Relaxed structures from a DFT study of a regular O atom near the interface of amorphous Al2O3 on β-Ga2O3(-201)

They can include metastable forms and reference structures, such as a clean host or a free molecule. Learned potentials proposed many of the starting structures, and made any amorphous part.

A reaction's end (Al48Ga60HO162, charge +1), relaxed in r2SCAN:
271
Lattice="10.5862 0 0 0.3246 10.5813 0 0 0 25.3893" pbc="T T T"
Al 0.471 9.925 0.031
Ga 5.979 8.672 0.127
Ga 3.687 6.649 0.222
Ga 9.887 2.249 0.35
Ga 7.838 0.137 0.425
Ga 1.697 4.229 0.443
O 3.386 4.848 0.823
O 5.455 6.936 0.789
O 7.613 9.069 1.038
O 0.991 2.666 1.088
O 0.407 5.509 1.076
O 4.771 9.945 1.103
O 9.599 0.463 1.18
O 3.888 1.904 1.238
O 6.211 4.013 1.161
O 8.395 6.128 1.164
O 6.659 1.427 1.264
O 2.617 7.686 1.284
O 10.495 8.486 1.311
O 1.856 10.423 1.315
O 8.817 3.38 1.408
Ga 6.463 5.877 2.024
Ga 4.347 3.755 2.087
Ga 2.085 1.595 2.231
Ga 1.046 7.18 2.244
Ga 8.698 8.017 2.188
Ga 3.22 9.27 2.165
Ga 5.075 0.786 2.418
Ga 7.276 2.892 2.482
Ga 9.387 4.941 2.479
Ga 10.849 10.107 2.63
O 4.945 5.303 3.133
O 2.771 3.203 3.168
O 7.128 7.354 3.161
O 3.323 0.38 3.298
O 5.51 2.52 3.334
O 9.899 6.711 3.26
O 7.671 4.633 3.358
O 2.076 6.028 3.431
O 4.292 8.186 3.42
O 1.496 8.827 3.408
O 0.636 1.07 3.493
O 9.267 9.44 3.461
O 6.46 10.252 3.514
O 8.33 1.762 3.603
O 10.525 3.925 3.574
Ga 3.789 6.493 3.953
Ga 5.993 8.531 4.014
Ga 10.015 2.259 4.149
Ga 1.665 4.353 4.067
Ga 7.8 0.096 4.156
Ga 9.753 6.888 5.128
Ga 3.192 0.528 5.15
Ga 5.377 2.653 5.188
Ga 7.559 4.774 5.204
Ga 1.382 8.96 5.245
O 4.891 0.968 5.724
O 9.261 5.216 5.734
O 0.844 7.289 5.749
O 7.07 3.09 5.758
O 3.063 9.444 5.76
O 4.224 3.847 5.94
O 1.491 4.494 5.935
O 6.409 5.969 5.943
O 3.665 6.613 5.864
O 5.863 8.716 5.9
O 7.687 0.264 5.999
O 2.062 1.721 5.966
O 9.869 2.395 5.999
O 8.609 8.061 5.952
O 10.793 10.171 5.986
Ga 4.851 5.391 6.932
Ga 1.899 6.24 6.948
Ga 4.099 8.358 6.935
Ga 0.502 1.142 6.981
Ga 8.105 2.033 7.008
Ga 2.677 3.261 6.966
Ga 10.288 4.151 6.98
Ga 7.053 7.495 6.953
Ga 9.233 9.594 6.983
Ga 6.254 10.488 6.968
O 9.315 0.785 8.007
O 6.549 1.448 8.015
O 0.915 2.91 7.99
O 8.733 3.575 8.023
O 3.104 5.033 7.979
O 0.351 5.664 8.013
O 5.277 7.133 7.971
O 2.528 7.784 7.963
O 7.459 9.236 7.991
O 4.719 9.896 7.988
O 1.533 0.079 8.228
O 3.714 2.207 8.214
O 5.886 4.338 8.214
O 8.078 6.437 8.225
O 10.26 8.54 8.236
Ga 3.237 0.515 8.748
Ga 5.401 2.659 8.769
Ga 7.575 4.77 8.795
Ga 9.777 6.856 8.786
Ga 1.381 8.969 8.765
Ga 0.772 3.067 9.837
Ga 2.962 5.179 9.835
Ga 5.161 7.27 9.826
Ga 7.344 9.372 9.842
Ga 9.192 0.925 9.853
O 0.294 1.387 10.422
O 2.469 3.5 10.402
O 4.65 5.611 10.434
O 6.843 7.703 10.434
O 9.014 9.841 10.447
O 3.119 0.658 10.618
O 8.035 2.12 10.65
O 5.288 2.792 10.643
O 10.199 4.259 10.625
O 3.992 8.455 10.602
O 1.243 9.113 10.632
O 6.188 10.578 10.621
O 7.455 4.902 10.673
O 1.812 6.36 10.657
O 9.651 7.011 10.661
Ga 1.343 0.298 11.617
Ga 6.471 1.542 11.619
Ga 3.515 2.438 11.62
Ga 8.661 3.676 11.645
Ga 2.443 7.891 11.647
Ga 4.629 9.984 11.597
Ga 5.679 4.552 11.678
Ga 0.243 5.786 11.67
Ga 7.877 6.653 11.704
Ga 10.076 8.753 11.66
O 1.993 1.822 12.648
O 10.688 10.31 12.633
O 4.728 1.207 12.691
O 6.902 3.317 12.746
O 4.119 3.969 12.666
O 6.317 6.072 12.715
O 8.511 8.205 12.671
O 2.862 9.63 12.658
O 9.687 2.609 12.849
O 1.273 4.699 12.843
O 9.1 5.444 12.773
O 0.676 7.558 12.783
O 5.656 8.937 12.843
O 7.443 0.533 12.938
O 3.452 6.872 12.941
Ga 9.195 0.923 13.337
Ga 0.81 3.016 13.374
Ga 2.944 5.176 13.421
Ga 7.344 9.38 13.405
Ga 5.152 7.282 13.465
Al 4.509 1.244 14.432
Al 2.763 9.738 14.424
Al 6.874 3.572 14.491
Al 9.133 5.545 14.59
Al 0.566 7.659 14.593
O 4.412 10.199 14.931
O 1.278 0.265 15.137
O 6.144 1.917 15.137
O 8.526 3.928 15.075
O 10.764 6 15.116
O 9.061 0.969 15.189
O 0.705 2.924 15.204
O 5.638 4.629 15.231
O 2.835 5.094 15.236
O 2.163 8.251 15.164
O 3.482 2.365 15.344
O 8.01 6.715 15.337
O 5.323 7.429 15.31
O 7.258 9.541 15.257
O 9.993 8.765 15.407
Al 1.817 1.738 16.021
H 5.811 2.177 16.03
Al 6.427 6.173 16.006
Al 7.404 0.598 16.146
Al 4.006 3.98 16.077
Al 9.636 2.763 16.202
Al 5.554 9.093 16.155
Al 10.544 10.358 16.16
Al 1.345 5.197 16.439
Al 8.496 8.275 16.45
O 5.649 0.175 17.04
O 7.944 2.263 17.015
Al 2.348 8.331 16.976
O 0.106 1.396 17.117
O 10.491 4.187 17.182
O 1.504 6.804 17.341
O 6.744 8.063 17.326
O 3.961 9.079 17.25
O 8.745 10.174 17.275
O 2.677 4.223 17.419
O 6.933 5.249 17.427
O 1.059 9.492 17.447
O 2.603 1.065 17.545
O 5.107 3.455 17.599
O 9.325 7.175 17.717
Al 4.09 0.163 17.922
Al 7.005 3.397 18.115
Al 1.073 0.455 18.304
Al 8.242 5.917 18.389
Al 3.845 4.087 18.708
Al 0.348 7.401 18.714
Al 7.801 0.501 18.869
Al 10.251 4.082 18.922
O 8.493 4.216 18.978
Al 6.633 8.238 19.122
O 6.644 1.894 19.165
O 4.211 5.538 19.637
O 10.715 5.725 19.561
O 2.115 7.883 19.616
O 4.386 0.424 19.666
O 7.501 6.782 19.733
O 4.929 8.318 19.7
O 7.552 9.599 19.72
O 0.502 2.842 19.84
O 9.169 0.67 19.897
O 10.314 8.569 19.929
O 1.188 0.153 19.963
O 3.509 2.914 19.98
Al 3.621 7.146 20.107
Al 5.232 2.042 20.289
Al 1.967 3.047 20.821
Al 4.424 9.688 20.797
Al 10.552 1.252 20.924
Al 1.248 9.083 20.862
Al 9.076 9.576 20.895
O 5.835 3.697 20.956
Al 5.049 5.275 21.335
Al 0.342 5.798 21.315
Al 8.002 6.478 21.415
O 1.685 4.638 21.664
O 9.255 5.217 21.838
O 4.1 6.832 21.789
O 2.928 9.403 21.77
O 8.66 8.015 21.941
O 10.617 10.219 21.93
O 5.412 1.453 21.979
O 1.59 1.806 21.958
O 0.919 7.306 22.001
O 6.419 6.217 22.082
O 5.563 9.291 22.076
O 9.514 2.193 22.237
O 8.157 10.538 22.315
O 4.301 4.377 22.75
Al 6.172 0.043 22.752
Al 5.623 3.113 22.769
Al 5.492 7.621 22.832
Al 8.905 3.716 22.905
Al 9.269 0.633 23.227
Al 2.665 4.74 23.173
O 7.205 3.687 23.491
Al 3.111 9.394 23.565
Al 1.749 1.704 23.687
Al 0.99 7.353 23.738
Al 8.636 8.269 23.695
O 6.925 7.944 23.997
O 3.066 0.514 24.103
O 2.073 3.391 24.154
O 2.205 6.114 24.213
O 9.877 7.02 24.244
O 4.274 8.138 24.184
O 1.532 8.937 24.264
O 0.247 1.013 24.361
O 5.283 2.402 24.411
O 9.768 4.128 24.414
O 9.42 9.713 24.407
O 6.208 10.48 24.504
O 8.269 1.657 24.677
Al 4.499 0.957 25.15
Al 6.83 2.869 25.155
Al 9.591 5.64 25.304

A reaction's end (Al48Ga60HO162, charge +1), relaxed in HSE06:
271
Lattice="10.5862 0 0 0.3246 10.5813 0 0 0 25.3893" pbc="T T T"
Al 0.465 9.934 0.035
Ga 5.967 8.689 0.12
Ga 3.675 6.659 0.224
Ga 7.837 0.15 0.433
Ga 9.876 2.256 0.36
Ga 1.69 4.237 0.44
O 3.377 4.855 0.811
O 5.446 6.946 0.772
O 7.607 9.078 1.022
O 0.991 2.669 1.072
O 6.209 4.016 1.149
O 0.404 5.516 1.068
O 4.762 9.955 1.103
O 9.594 0.471 1.179
O 3.885 1.911 1.234
O 8.394 6.135 1.167
O 6.649 1.436 1.255
O 2.61 7.693 1.289
O 10.489 8.496 1.317
O 1.846 10.428 1.32
O 8.82 3.388 1.419
Ga 6.453 5.891 2.011
Ga 4.339 3.764 2.08
Ga 2.074 1.604 2.231
Ga 1.039 7.191 2.249
Ga 8.69 8.03 2.185
Ga 3.214 9.279 2.162
Ga 5.066 0.796 2.413
Ga 7.269 2.904 2.473
Ga 9.377 4.95 2.482
Ga 10.844 10.111 2.631
O 4.935 5.317 3.11
O 7.114 7.369 3.141
O 2.759 3.217 3.151
O 3.315 0.39 3.296
O 5.504 2.528 3.329
O 9.894 6.718 3.262
O 7.663 4.64 3.358
O 2.074 6.033 3.43
O 4.287 8.19 3.418
O 1.484 8.834 3.412
O 9.251 9.457 3.446
O 0.62 1.084 3.479
O 6.453 10.26 3.506
O 8.32 1.771 3.6
O 10.521 3.932 3.571
Ga 3.785 6.498 3.951
Ga 5.986 8.541 4.007
Ga 10.004 2.269 4.146
Ga 1.658 4.36 4.064
Ga 7.79 0.108 4.153
Ga 9.762 6.878 5.133
Ga 3.2 0.518 5.152
Ga 5.384 2.645 5.188
Ga 7.565 4.765 5.205
Ga 1.389 8.95 5.25
O 4.899 0.959 5.715
O 9.267 5.206 5.727
O 0.855 7.277 5.743
O 7.076 3.082 5.752
O 3.072 9.432 5.751
O 4.234 3.834 5.949
O 1.501 4.483 5.932
O 3.675 6.602 5.862
O 5.871 8.707 5.894
O 7.693 0.255 5.995
O 2.071 1.706 5.972
O 9.877 2.385 5.996
O 6.42 5.955 5.956
O 8.621 8.05 5.957
O 10.805 10.158 5.993
Ga 4.855 5.383 6.935
Ga 7.059 7.49 6.95
Ga 4.104 8.351 6.936
Ga 0.51 1.131 6.98
Ga 8.111 2.026 7.009
Ga 2.683 3.25 6.965
Ga 10.294 4.141 6.981
Ga 1.905 6.231 6.953
Ga 9.239 9.586 6.981
Ga 6.26 10.482 6.968
O 9.32 0.777 8.005
O 6.548 1.446 8
O 0.921 2.901 7.992
O 8.733 3.574 8.007
O 3.106 5.026 7.985
O 0.35 5.66 8
O 5.28 7.129 7.972
O 2.529 7.782 7.954
O 7.463 9.231 7.989
O 4.719 9.894 7.975
O 1.542 0.067 8.23
O 3.718 2.193 8.213
O 5.889 4.326 8.215
O 8.085 6.432 8.221
O 10.271 8.528 8.231
Ga 3.243 0.505 8.755
Ga 5.402 2.648 8.77
Ga 7.577 4.766 8.782
Ga 9.782 6.85 8.784
Ga 1.386 8.961 8.769
Ga 0.804 3.036 9.842
Ga 2.98 5.152 9.847
Ga 5.176 7.256 9.83
Ga 7.361 9.354 9.844
Ga 9.212 0.897 9.854
O 0.312 1.36 10.42
O 2.494 3.474 10.413
O 4.669 5.594 10.427
O 6.861 7.685 10.428
O 9.041 9.807 10.429
O 3.135 0.632 10.623
O 8.059 2.093 10.641
O 5.298 2.763 10.64
O 10.238 4.226 10.641
O 4.017 8.432 10.63
O 1.261 9.088 10.637
O 6.206 10.554 10.628
O 7.482 4.887 10.657
O 1.838 6.336 10.677
O 9.674 6.984 10.658
Ga 1.359 0.273 11.621
Ga 6.491 1.517 11.623
Ga 3.546 2.406 11.648
Ga 8.681 3.648 11.625
Ga 4.648 9.977 11.618
Ga 5.696 4.531 11.666
Ga 0.267 5.765 11.675
Ga 7.896 6.626 11.691
Ga 2.464 7.871 11.661
Ga 10.092 8.736 11.665
O 2 1.804 12.635
O 10.703 10.296 12.64
O 4.743 1.173 12.715
O 6.916 3.289 12.685
O 4.139 3.958 12.662
O 6.331 6.052 12.702
O 8.531 8.166 12.669
O 2.874 9.609 12.665
O 9.12 5.415 12.76
O 0.677 7.546 12.794
O 5.681 8.913 12.849
O 7.52 0.462 12.87
O 9.709 2.601 12.86
O 1.298 4.694 12.87
O 3.465 6.85 12.964
Ga 9.222 0.916 13.362
Ga 0.837 3.003 13.354
Ga 7.37 9.352 13.39
Ga 2.976 5.15 13.453
Ga 5.171 7.262 13.454
Al 6.824 3.392 14.438
Al 2.779 9.729 14.427
Al 4.67 1.2 14.51
Al 9.132 5.504 14.562
Al 0.542 7.659 14.6
O 4.437 10.147 14.934
O 6.303 1.769 15.007
O 8.49 3.891 15.037
O 10.753 5.989 15.121
O 1.296 0.249 15.156
O 9.09 1.036 15.219
O 0.794 2.904 15.2
O 5.665 4.519 15.235
O 2.137 8.249 15.165
O 2.883 5.047 15.268
O 8.004 6.661 15.323
O 5.345 7.361 15.312
O 7.279 9.47 15.254
O 3.558 2.308 15.376
O 9.959 8.775 15.434
Al 6.423 6.057 15.938
Al 1.913 1.697 15.996
Al 7.234 0.592 16.079
Al 4.057 3.906 16.128
Al 9.822 2.72 16.188
Al 5.537 9.032 16.16
Al 10.491 10.379 16.195
H 7.89 3.301 16.343
Al 1.377 5.186 16.447
Al 8.44 8.202 16.381
O 5.611 0.121 17.02
O 7.97 2.584 17.019
Al 2.316 8.329 16.967
O 0.117 1.393 17.142
O 10.495 4.176 17.181
O 3.937 9.039 17.25
O 1.493 6.8 17.347
O 6.757 8.093 17.342
O 8.671 10.398 17.288
O 2.655 4.187 17.433
O 6.929 5.281 17.436
O 2.607 1.029 17.549
O 1.021 9.484 17.459
O 5.093 3.553 17.726
O 9.307 7.205 17.707
Al 4.083 0.12 17.909
Al 1.081 0.442 18.304
Al 6.914 3.509 18.268
Al 8.22 5.976 18.398
Al 0.336 7.428 18.713
Al 3.781 4.128 18.757
Al 7.771 0.478 18.912
Al 10.216 4.114 18.927
O 8.463 4.299 19.041
O 6.648 1.899 19.136
Al 6.61 8.258 19.126
O 4.378 0.436 19.649
O 10.699 5.753 19.559
O 2.089 7.913 19.618
O 4.143 5.576 19.673
O 7.473 6.814 19.746
O 4.905 8.343 19.703
O 7.529 9.598 19.754
O 9.129 0.673 19.939
O 0.451 2.873 19.857
O 10.293 8.584 19.936
O 1.156 0.175 19.967
O 3.461 2.926 20.005
Al 3.588 7.188 20.135
Al 5.198 2.056 20.258
Al 1.918 3.064 20.834
Al 4.414 9.713 20.799
Al 10.52 1.264 20.934
O 5.811 3.725 20.894
Al 1.224 9.103 20.864
Al 9.065 9.582 20.92
Al 5.023 5.302 21.331
Al 0.318 5.82 21.316
Al 7.983 6.49 21.423
O 1.656 4.657 21.67
O 9.238 5.233 21.844
O 4.091 6.862 21.805
O 2.917 9.421 21.762
O 5.421 1.474 21.946
O 8.653 8.019 21.948
O 10.604 10.225 21.94
O 1.552 1.819 21.964
O 0.908 7.32 22.003
O 6.399 6.229 22.082
O 5.545 9.318 22.078
O 9.491 2.2 22.25
O 8.146 10.534 22.341
Al 5.61 3.123 22.745
O 4.284 4.379 22.722
Al 6.159 0.065 22.753
Al 5.481 7.646 22.832
Al 8.89 3.727 22.91
Al 9.259 0.644 23.24
Al 2.652 4.754 23.166
O 7.185 3.685 23.47
Al 3.102 9.409 23.56
Al 1.728 1.719 23.689
Al 0.982 7.366 23.739
Al 8.626 8.29 23.698
O 6.914 7.965 23.989
O 3.049 0.531 24.096
O 2.058 3.408 24.145
O 2.206 6.131 24.205
O 9.87 7.037 24.247
O 4.267 8.161 24.183
O 1.528 8.948 24.264
O 0.233 1.024 24.367
O 5.268 2.407 24.388
O 9.739 4.147 24.416
O 9.417 9.725 24.415
O 6.181 10.494 24.497
O 8.258 1.67 24.684
Al 4.484 0.968 25.144
Al 6.809 2.867 25.141
Al 9.586 5.655 25.306

A reaction's end (Al48Ga60HO162, charge +1), relaxed in HSE06:
271
Lattice="10.5862 0 0 0.3246 10.5813 0 0 0 25.3893" pbc="T T T"
Al 0.461 9.92 0.028
Ga 5.972 8.673 0.118
Ga 3.675 6.649 0.223
Ga 7.833 0.135 0.425
Ga 9.874 2.243 0.35
Ga 1.684 4.228 0.431
O 3.372 4.847 0.811
O 5.447 6.936 0.775
O 7.605 9.069 1.027
O 0.986 2.66 1.069
O 0.396 5.506 1.064
O 4.763 9.948 1.103
O 9.592 0.459 1.171
O 3.882 1.902 1.237
O 6.204 4.007 1.155
O 8.391 6.125 1.164
O 6.652 1.427 1.257
O 2.611 7.685 1.29
O 10.488 8.486 1.313
O 1.845 10.42 1.317
O 8.814 3.377 1.409
Ga 6.454 5.882 2.014
Ga 4.337 3.758 2.078
Ga 2.074 1.599 2.228
Ga 1.037 7.186 2.246
Ga 8.69 8.022 2.184
Ga 3.213 9.274 2.16
Ga 5.065 0.792 2.415
Ga 7.268 2.897 2.474
Ga 9.378 4.943 2.473
Ga 10.843 10.108 2.626
O 4.932 5.311 3.113
O 7.115 7.362 3.145
O 2.757 3.212 3.152
O 3.314 0.387 3.298
O 5.504 2.523 3.331
O 9.893 6.714 3.259
O 7.665 4.636 3.355
O 2.071 6.03 3.43
O 4.286 8.188 3.418
O 1.483 8.832 3.411
O 9.253 9.453 3.447
O 0.62 1.079 3.479
O 6.453 10.257 3.509
O 8.322 1.768 3.602
O 10.518 3.929 3.57
Ga 3.782 6.496 3.948
Ga 5.985 8.537 4.006
Ga 10.005 2.265 4.146
Ga 1.656 4.357 4.062
Ga 7.792 0.104 4.153
Ga 9.76 6.885 5.128
Ga 3.199 0.525 5.152
Ga 5.384 2.651 5.188
Ga 7.565 4.772 5.201
Ga 1.385 8.958 5.248
O 4.896 0.967 5.718
O 9.266 5.214 5.727
O 0.851 7.286 5.744
O 7.075 3.09 5.753
O 3.067 9.441 5.753
O 4.234 3.84 5.95
O 1.499 4.488 5.932
O 3.671 6.608 5.861
O 5.868 8.714 5.894
O 7.693 0.265 5.996
O 2.072 1.713 5.977
O 9.878 2.393 5.998
O 6.42 5.962 5.954
O 8.62 8.058 5.957
O 10.805 10.168 5.998
Ga 4.855 5.39 6.932
Ga 1.904 6.24 6.949
Ga 7.057 7.5 6.948
Ga 4.102 8.361 6.934
Ga 0.509 1.142 6.984
Ga 8.111 2.035 7.008
Ga 2.684 3.258 6.967
Ga 10.295 4.15 6.98
Ga 9.237 9.597 6.982
Ga 6.258 10.493 6.969
O 9.319 0.793 8.01
O 6.549 1.458 8.005
O 0.922 2.913 7.997
O 8.734 3.583 8.01
O 3.106 5.035 7.982
O 0.35 5.67 8.001
O 5.277 7.14 7.968
O 2.528 7.792 7.955
O 7.461 9.246 7.987
O 4.717 9.905 7.979
O 1.54 0.083 8.24
O 3.721 2.206 8.222
O 5.889 4.337 8.217
O 8.084 6.443 8.22
O 10.271 8.542 8.232
Ga 3.243 0.519 8.761
Ga 5.405 2.66 8.78
Ga 7.578 4.776 8.781
Ga 9.781 6.863 8.778
Ga 1.386 8.973 8.77
Ga 0.805 3.054 9.848
Ga 2.983 5.169 9.842
Ga 5.169 7.278 9.823
Ga 7.355 9.387 9.841
Ga 9.208 0.922 9.859
O 0.303 1.387 10.437
O 2.495 3.495 10.417
O 4.668 5.616 10.425
O 6.855 7.714 10.412
O 9.036 9.831 10.427
O 5.875 0.007 10.623
O 3.129 0.659 10.633
O 4.013 8.456 10.625
O 1.26 9.108 10.639
O 8.063 2.115 10.672
O 5.306 2.791 10.652
O 10.234 4.237 10.653
O 7.483 4.904 10.656
O 1.838 6.351 10.669
O 9.676 7.002 10.652
Ga 1.36 0.301 11.632
Ga 6.485 1.54 11.641
Ga 8.675 3.673 11.642
Ga 4.648 10.002 11.615
Ga 3.535 2.434 11.664
Ga 5.698 4.557 11.667
Ga 0.273 5.779 11.663
Ga 7.89 6.661 11.663
Ga 2.461 7.891 11.655
Ga 10.091 8.76 11.663
O 10.701 10.327 12.632
O 4.739 1.207 12.72
O 1.979 1.839 12.65
O 6.917 3.343 12.732
O 4.142 3.982 12.673
O 9.115 5.45 12.748
O 6.333 6.088 12.681
O 8.528 8.193 12.654
O 2.88 9.633 12.671
O 0.687 7.563 12.788
O 5.685 8.945 12.836
O 7.513 0.487 12.878
O 9.664 2.667 12.95
O 1.288 4.706 12.877
O 3.461 6.864 12.948
Ga 9.217 0.94 13.358
Ga 0.82 3.028 13.411
Ga 5.167 7.291 13.428
Ga 7.373 9.372 13.409
Ga 2.968 5.17 13.453
Al 2.813 9.744 14.434
Al 4.676 1.243 14.515
Al 6.723 3.47 14.479
Al 9.13 5.683 14.506
Al 0.596 7.671 14.595
O 4.455 10.195 14.945
O 6.289 1.831 15.021
O 8.376 4.107 15.15
O 10.753 6.014 15.116
O 1.326 0.253 15.168
O 9.135 1.009 15.214
O 5.615 4.647 15.242
O 2.19 8.25 15.16
O 0.752 2.893 15.256
O 2.844 5.054 15.264
O 8.012 6.813 15.273
O 5.315 7.446 15.272
O 7.275 9.537 15.256
O 3.557 2.346 15.379
O 10.018 8.785 15.393
Al 1.926 1.713 16.018
H 8.047 4.439 16.047
Al 6.446 6.25 15.98
Al 7.328 0.708 16.113
Al 4.062 3.958 16.121
Al 5.559 9.097 16.129
Al 10.57 10.349 16.162
Al 9.761 2.615 16.313
Al 8.489 8.34 16.422
Al 1.366 5.16 16.451
O 8.029 2.316 17.025
Al 2.368 8.296 16.963
O 5.661 0.122 17.063
O 0.142 1.329 17.175
O 10.475 4.149 17.203
O 7.185 5.188 17.219
O 3.969 9.047 17.25
O 8.706 10.207 17.241
O 1.517 6.776 17.339
O 6.716 7.978 17.298
O 2.688 4.185 17.439
O 1.07 9.438 17.457
O 2.637 1.023 17.558
O 5.164 3.604 17.698
O 9.333 7.221 17.695
Al 4.118 0.119 17.93
Al 7.017 3.362 18.129
Al 1.127 0.387 18.31
Al 8.306 5.926 18.37
Al 0.356 7.427 18.695
Al 7.785 0.451 18.849
Al 3.837 4.109 18.752
Al 10.219 4.072 18.95
O 8.464 4.225 19.019
O 6.638 1.86 19.14
Al 6.61 8.203 19.1
O 10.665 5.737 19.547
O 2.1 7.875 19.624
O 4.383 0.414 19.672
O 4.178 5.554 19.679
O 7.471 6.738 19.692
O 4.915 8.309 19.708
O 7.543 9.551 19.694
O 9.13 0.64 19.91
O 0.469 2.839 19.86
O 10.31 8.565 19.928
O 1.171 0.142 19.974
O 3.488 2.908 19.993
Al 3.599 7.156 20.147
Al 5.228 2.037 20.281
Al 1.942 3.038 20.827
Al 4.42 9.684 20.802
Al 10.522 1.238 20.92
Al 1.23 9.072 20.871
Al 9.063 9.56 20.886
O 5.814 3.689 20.953
Al 5.03 5.27 21.348
Al 0.316 5.802 21.306
Al 7.982 6.455 21.387
O 1.663 4.642 21.652
O 9.238 5.203 21.829
O 4.09 6.833 21.819
O 2.922 9.39 21.767
O 8.645 7.988 21.913
O 10.602 10.205 21.929
O 5.421 1.444 21.968
O 1.565 1.8 21.96
O 0.905 7.301 21.999
O 6.405 6.217 22.066
O 5.55 9.29 22.08
O 9.487 2.176 22.238
O 8.147 10.497 22.326
O 4.281 4.366 22.748
Al 6.163 0.036 22.756
Al 5.607 3.101 22.763
Al 5.485 7.622 22.833
Al 8.886 3.702 22.906
Al 9.259 0.618 23.227
Al 2.645 4.742 23.162
O 7.186 3.671 23.486
Al 3.104 9.389 23.563
Al 1.731 1.701 23.686
Al 0.977 7.35 23.736
Al 8.625 8.274 23.665
O 6.918 7.946 23.984
O 3.05 0.512 24.099
O 2.049 3.395 24.14
O 2.194 6.114 24.205
O 9.863 7.02 24.232
O 4.269 8.141 24.187
O 1.526 8.93 24.262
O 0.233 1.006 24.359
O 5.269 2.389 24.404
O 9.741 4.131 24.408
O 9.415 9.703 24.404
O 6.189 10.474 24.502
O 8.258 1.649 24.676
Al 4.485 0.948 25.15
Al 6.812 2.854 25.15
Al 9.579 5.642 25.297
